Relaxed structures from a DFT study of SiH3Me adsorbed on hydroxylated α-Al2O3(0001), with 15.3 bridging OH per nm²

They can include metastable forms and reference structures, such as a clean host or a free molecule. Learned potentials proposed many of the starting structures, and made any amorphous part.

The free adsorbate (CH6Si), relaxed in r2SCAN+rVV10:
8
CH6Si
Si 0.134 -0.864 -0.12
H -1.148 -1.561 -0.398
H 0.741 -1.476 1.089
H 1.047 -1.1 -1.267
C -0.149 0.964 0.134
H -0.821 1.141 0.975
H 0.79 1.479 0.34
H -0.594 1.417 -0.753

A slab (Al49CH27O84Si), relaxed in r2SCAN+rVV10 with the first 35 atoms held:
162
Lattice="12.5758 0 0 -6.2879 10.891 0 0 0 28" pbc="T T F"
Al 0.001 0 5
Al 8.085 1.556 5
Al 3.594 3.112 5
Al -0.897 4.668 5
Al 7.187 6.224 5
Al 2.696 7.78 5
Al -1.796 9.335 5
O 11.002 0.59 5.137
O 1.299 1.069 5.137
O 3.871 1.453 5.137
O 6.511 2.146 5.137
O 9.383 2.625 5.137
O -0.621 3.009 5.137
O 2.019 3.702 5.137
O 4.892 4.181 5.137
O 7.464 4.565 5.137
O -2.472 5.258 5.137
O 0.401 5.737 5.137
O 2.972 6.121 5.137
O 5.612 6.814 5.137
O -4.091 7.293 5.137
O -1.519 7.677 5.137
O 1.121 8.369 5.137
O 3.994 8.848 5.137
O 6.565 9.233 5.137
O -3.37 9.925 5.137
O -0.498 10.404 5.137
O 2.074 10.789 5.137
Al 5.391 1.038 6.002
Al 0.899 2.594 6.002
Al 8.984 4.149 6.002
Al 4.492 5.705 6.002
Al 0.001 7.261 6.002
Al -4.49 8.817 6.002
Al 3.594 10.373 6.002
Al 2.696 0.52 6.281
Al 10.78 2.075 6.281
Al 6.289 3.631 6.281
Al 1.798 5.187 6.281
Al -2.694 6.742 6.281
Al 5.39 8.298 6.281
Al 0.899 9.854 6.281
O 4.274 0.065 7.282
O 6.788 0.559 7.277
O 9.597 0.933 7.279
O -0.216 1.622 7.28
O 2.297 2.115 7.278
O 5.106 2.489 7.279
O 7.869 3.177 7.28
O 10.382 3.671 7.278
O 0.615 4.045 7.279
O 3.377 4.733 7.28
O 5.891 5.227 7.278
O 8.699 5.601 7.279
O -1.114 6.289 7.28
O 1.399 6.782 7.279
O 4.208 7.156 7.279
O 6.97 7.845 7.281
O -3.092 8.339 7.279
O -0.283 8.712 7.278
O 2.479 9.4 7.28
O 4.993 9.894 7.278
O -4.774 10.268 7.28
Al 0.002 0 8.149
Al 8.085 1.554 8.151
Al 3.594 3.11 8.151
Al -0.897 4.666 8.151
Al 7.187 6.222 8.152
Al 2.697 7.778 8.152
Al -1.794 9.334 8.15
Al 5.387 1.039 8.612
Al 0.896 2.595 8.611
Al 8.98 4.149 8.611
Al 4.489 5.706 8.612
Al -0.001 7.261 8.611
Al -4.494 8.818 8.612
Al 3.59 10.373 8.611
O 8.359 0.121 9.463
O 11.185 0.478 9.466
O 1.113 0.966 9.466
O 3.867 1.675 9.464
O 6.695 2.035 9.465
O 9.197 2.52 9.466
O -0.623 3.232 9.463
O 2.203 3.59 9.468
O 4.705 4.076 9.466
O 7.462 4.789 9.464
O -2.289 5.145 9.467
O 0.214 5.631 9.466
O 2.97 6.345 9.463
O 5.796 6.702 9.469
O 8.299 7.189 9.467
O -1.521 7.899 9.462
O 1.304 8.257 9.468
O 3.807 8.744 9.466
O 6.565 9.457 9.466
O -3.191 9.811 9.477
O -0.686 10.298 9.464
Al 2.695 0.519 10.391
Al 10.779 2.074 10.387
Al 6.289 3.63 10.388
Al 1.799 5.185 10.387
Al -2.694 6.739 10.382
Al 5.39 8.297 10.389
Al 0.9 9.853 10.389
Al 12.551 0.02 10.716
Al 8.062 1.576 10.722
Al 3.572 3.133 10.723
Al -0.919 4.686 10.722
Al 7.164 6.244 10.724
Al 2.672 7.801 10.723
Al -1.815 9.352 10.719
O 6.932 0.447 11.601
H 4.829 0.601 11.632
O 9.604 1.099 11.566
O -0.422 1.541 11.627
O 2.452 1.999 11.616
H 0.326 2.162 11.645
O 5.114 2.655 11.562
O 7.662 3.097 11.628
O -2.046 3.555 11.609
O 0.622 4.208 11.566
O 3.17 4.654 11.627
O 6.038 5.112 11.608
O 8.707 5.769 11.568
O -1.318 6.21 11.627
O 1.546 6.666 11.608
H -0.56 6.82 11.646
O 4.213 7.323 11.568
O 6.763 7.764 11.631
O -2.931 8.217 11.621
O -0.277 8.88 11.57
O 2.271 9.321 11.627
O 5.141 9.779 11.609
O -4.776 10.448 11.587
O -2.212 10.876 11.627
H 8.414 3.712 11.652
H 3.923 5.268 11.651
H 7.513 8.38 11.664
H 3.022 9.938 11.652
H 7.291 0.174 12.448
H 2.859 1.734 12.446
H -1.655 3.271 12.438
H 6.422 4.826 12.44
H 1.935 6.385 12.439
H -2.491 7.892 12.412
H 5.54 9.496 12.435
H 9.77 1.349 12.474
H 5.28 2.879 12.477
H 0.795 4.459 12.473
H 8.868 6.035 12.473
H 4.38 7.581 12.474
H -0.118 9.151 12.474
H -4.678 10.816 12.466
H -3.457 9.531 13.642
H 4.096 1.446 14.156
H -0.618 10.5 14.184
C -3.273 9.816 14.679
Si 4.423 0.141 14.792
H -4.187 10.241 15.099
H -3.042 8.914 15.25
H 4.726 0.43 16.22

A slab (Al49CH27O84Si), relaxed in r2SCAN+rVV10 with the first 35 atoms held:
162
Lattice="12.5758 0 0 -6.2879 10.891 0 0 0 28" pbc="T T F"
Al 0.001 0 5
Al 8.085 1.556 5
Al 3.594 3.112 5
Al -0.897 4.668 5
Al 7.187 6.224 5
Al 2.696 7.78 5
Al -1.796 9.335 5
O 11.002 0.59 5.137
O 1.299 1.069 5.137
O 3.871 1.453 5.137
O 6.511 2.146 5.137
O 9.383 2.625 5.137
O -0.621 3.009 5.137
O 2.019 3.702 5.137
O 4.892 4.181 5.137
O 7.464 4.565 5.137
O -2.472 5.258 5.137
O 0.401 5.737 5.137
O 2.972 6.121 5.137
O 5.612 6.814 5.137
O -4.091 7.293 5.137
O -1.519 7.677 5.137
O 1.121 8.369 5.137
O 3.994 8.848 5.137
O 6.565 9.233 5.137
O -3.37 9.925 5.137
O -0.498 10.404 5.137
O 2.074 10.789 5.137
Al 5.391 1.038 6.002
Al 0.899 2.594 6.002
Al 8.984 4.149 6.002
Al 4.492 5.705 6.002
Al 0.001 7.261 6.002
Al -4.49 8.817 6.002
Al 3.594 10.373 6.002
Al 2.696 0.519 6.281
Al 10.78 2.075 6.281
Al 6.288 3.631 6.28
Al 1.797 5.187 6.281
Al -2.694 6.742 6.281
Al 5.39 8.298 6.281
Al 0.899 9.854 6.281
O 4.276 0.065 7.28
O 6.789 0.559 7.278
O 9.598 0.933 7.279
O -0.218 1.621 7.281
O 2.297 2.115 7.277
O 5.106 2.489 7.278
O 7.868 3.177 7.28
O 10.382 3.671 7.277
O 0.614 4.044 7.278
O 3.377 4.733 7.28
O 5.89 5.227 7.277
O 8.699 5.601 7.279
O -1.115 6.289 7.28
O 1.399 6.782 7.278
O 4.208 7.157 7.279
O 6.97 7.845 7.28
O -3.092 8.338 7.278
O -0.283 8.712 7.279
O 2.479 9.401 7.281
O 4.992 9.895 7.279
O -4.774 10.268 7.278
Al 8.086 1.555 8.148
Al -6.285 10.89 8.149
Al 3.594 3.11 8.15
Al -0.897 4.666 8.151
Al 7.187 6.222 8.15
Al 2.696 7.778 8.151
Al -1.795 9.334 8.151
Al 5.386 1.038 8.611
Al 0.896 2.595 8.611
Al 8.98 4.151 8.611
Al 4.488 5.705 8.611
Al -0.002 7.261 8.612
Al -4.492 8.817 8.61
Al 3.59 10.373 8.611
O 8.361 0.121 9.465
O 11.181 0.476 9.476
O 1.111 0.963 9.464
O 3.868 1.677 9.462
O 6.694 2.034 9.465
O 9.197 2.522 9.465
O -0.624 3.231 9.463
O 2.203 3.591 9.465
O 4.705 4.076 9.465
O 7.461 4.788 9.462
O -2.288 5.145 9.467
O 0.214 5.631 9.465
O 2.971 6.345 9.463
O 5.796 6.701 9.467
O 8.298 7.187 9.465
O -1.521 7.9 9.463
O 1.305 8.258 9.468
O 3.807 8.745 9.466
O 6.563 9.455 9.461
O -3.187 9.813 9.467
O -0.684 10.3 9.465
Al 2.697 0.517 10.389
Al 10.779 2.075 10.389
Al 6.288 3.629 10.386
Al 1.798 5.185 10.388
Al -2.693 6.741 10.386
Al 5.39 8.295 10.381
Al 0.898 9.852 10.388
Al 12.557 0.017 10.718
Al 8.059 1.576 10.715
Al 3.571 3.132 10.721
Al -0.92 4.689 10.722
Al 7.165 6.242 10.721
Al 2.673 7.799 10.723
Al -1.819 9.356 10.722
O 6.937 0.444 11.608
O 9.596 1.114 11.587
O -0.416 1.54 11.627
O 2.44 2.002 11.6
H 0.338 2.156 11.631
O 5.112 2.654 11.565
O 7.662 3.097 11.626
O -2.039 3.554 11.616
H 8.411 3.717 11.644
O 0.623 4.21 11.561
O 3.17 4.652 11.628
O 6.039 5.111 11.608
O 8.706 5.764 11.565
O -1.322 6.21 11.627
O 1.547 6.667 11.607
O 4.215 7.324 11.567
O 6.766 7.765 11.626
O -2.946 8.222 11.607
H 7.524 8.375 11.645
O -0.278 8.879 11.567
O 2.271 9.32 11.63
O 5.154 9.772 11.62
O -4.768 10.435 11.568
O -2.221 10.877 11.626
H 4.818 0.603 11.651
H 3.923 5.267 11.651
H -0.569 6.824 11.65
H 3.021 9.937 11.662
H 7.336 0.161 12.435
H 2.797 1.73 12.448
H -1.63 3.288 12.444
H 6.429 4.827 12.438
H 1.929 6.381 12.439
H -2.556 7.941 12.438
H 5.592 9.448 12.411
H 9.692 1.484 12.465
H 5.279 2.905 12.473
H 0.79 4.434 12.476
H 8.879 6.014 12.472
H 4.376 7.59 12.472
H -0.111 9.136 12.473
H -4.61 10.704 12.474
H 10.897 0.184 13.634
H 1.167 1.137 14.169
H -0.399 2.98 14.171
C 11.088 0.458 14.673
Si -0.074 1.667 14.79
H 10.178 0.884 15.102
H 5.029 10.44 15.235
H 0.239 1.939 16.22

A slab (Al49CH27O84Si), relaxed in r2SCAN+rVV10 with the first 35 atoms held:
162
Lattice="12.5758 0 0 -6.2879 10.891 0 0 0 28" pbc="T T F"
Al 0.001 0 5
Al 8.085 1.556 5
Al 3.594 3.112 5
Al -0.897 4.668 5
Al 7.187 6.224 5
Al 2.696 7.78 5
Al -1.796 9.335 5
O 11.002 0.59 5.137
O 1.299 1.069 5.137
O 3.871 1.453 5.137
O 6.511 2.146 5.137
O 9.383 2.625 5.137
O -0.621 3.009 5.137
O 2.019 3.702 5.137
O 4.892 4.181 5.137
O 7.464 4.565 5.137
O -2.472 5.258 5.137
O 0.401 5.737 5.137
O 2.972 6.121 5.137
O 5.612 6.814 5.137
O -4.091 7.293 5.137
O -1.519 7.677 5.137
O 1.121 8.369 5.137
O 3.994 8.848 5.137
O 6.565 9.233 5.137
O -3.37 9.925 5.137
O -0.498 10.404 5.137
O 2.074 10.789 5.137
Al 5.391 1.038 6.002
Al 0.899 2.594 6.002
Al 8.984 4.149 6.002
Al 4.492 5.705 6.002
Al 0.001 7.261 6.002
Al -4.49 8.817 6.002
Al 3.594 10.373 6.002
Al 2.696 0.519 6.281
Al 10.78 2.075 6.281
Al 6.289 3.631 6.281
Al 1.797 5.187 6.281
Al -2.694 6.743 6.281
Al 5.39 8.298 6.281
Al 0.899 9.854 6.281
O 4.275 0.065 7.281
O 6.789 0.559 7.278
O 9.598 0.933 7.279
O -0.216 1.622 7.281
O 2.297 2.116 7.279
O 5.107 2.489 7.278
O 7.869 3.177 7.281
O 10.383 3.671 7.278
O 0.615 4.045 7.28
O 3.376 4.732 7.281
O 5.89 5.226 7.277
O 8.699 5.6 7.279
O -1.114 6.289 7.28
O 1.399 6.783 7.278
O 4.207 7.156 7.279
O 6.97 7.845 7.28
O -3.092 8.338 7.278
O -0.283 8.712 7.279
O 2.479 9.4 7.28
O 4.992 9.894 7.278
O -4.775 10.268 7.279
Al -0.897 4.667 8.149
Al 8.086 1.554 8.152
Al 3.596 3.11 8.15
Al 7.187 6.222 8.151
Al 2.696 7.778 8.151
Al -1.795 9.333 8.151
Al -6.287 10.889 8.152
Al 5.389 1.038 8.611
Al 0.895 2.594 8.612
Al 8.979 4.15 8.611
Al 4.489 5.706 8.612
Al -0.002 7.262 8.611
Al -4.494 8.817 8.611
Al 3.591 10.373 8.612
O 8.36 0.121 9.463
O 11.186 0.479 9.469
O 1.112 0.965 9.467
O 3.869 1.676 9.462
O 6.694 2.034 9.468
O 9.197 2.52 9.466
O -0.621 3.233 9.466
O 2.199 3.588 9.477
O 4.704 4.075 9.464
O 7.461 4.788 9.463
O -2.289 5.146 9.466
O 0.214 5.633 9.466
O 2.969 6.343 9.464
O 5.797 6.702 9.466
O 8.298 7.188 9.466
O -1.522 7.9 9.463
O 1.305 8.257 9.468
O 3.807 8.743 9.466
O 6.564 9.457 9.464
O -3.187 9.812 9.467
O -0.684 10.299 9.466
Al 2.696 0.515 10.382
Al 10.779 2.073 10.389
Al 6.29 3.629 10.389
Al 1.797 5.186 10.391
Al -2.695 6.741 10.387
Al 5.391 8.297 10.388
Al 0.9 9.853 10.387
Al 12.554 0.02 10.724
Al 8.062 1.577 10.723
Al 3.575 3.128 10.719
Al -0.923 4.687 10.716
Al 7.164 6.244 10.722
Al 2.673 7.8 10.723
Al -1.818 9.354 10.723
O 6.936 0.443 11.608
H 4.829 0.596 11.646
O 9.603 1.1 11.568
O -0.424 1.541 11.631
O 2.459 1.993 11.621
O 5.113 2.656 11.57
O 7.66 3.098 11.627
O -2.045 3.555 11.609
O 0.613 4.225 11.587
O 3.178 4.652 11.628
O 6.033 5.114 11.601
H 3.931 5.268 11.633
O 8.706 5.766 11.566
O -1.321 6.209 11.627
O 1.554 6.666 11.616
H -0.572 6.829 11.645
O 4.216 7.322 11.562
O 6.763 7.764 11.628
O -2.944 8.223 11.609
O -0.276 8.876 11.566
O 2.271 9.321 11.628
O 5.14 9.779 11.608
O -4.767 10.436 11.568
O -2.216 10.877 11.627
H 0.326 2.157 11.664
H 8.411 3.715 11.652
H 7.516 8.38 11.652
H 3.025 9.935 11.651
H 7.325 0.162 12.439
H 2.898 1.668 12.411
H -1.647 3.272 12.436
H 6.393 4.841 12.448
H 1.961 6.402 12.446
H -2.554 7.938 12.439
H 5.523 9.493 12.44
H 9.77 1.357 12.474
H 5.27 2.927 12.475
H 0.712 4.591 12.467
H 8.872 6.016 12.474
H 4.383 7.546 12.477
H -0.103 9.126 12.473
H -4.606 10.702 12.473
H 1.919 3.293 13.641
H 4.765 4.257 14.181
H 3.191 6.093 14.161
C 2.111 3.571 14.678
Si 3.518 4.787 14.792
H 1.199 3.991 15.109
H 2.347 2.664 15.241
H 3.824 5.071 16.221
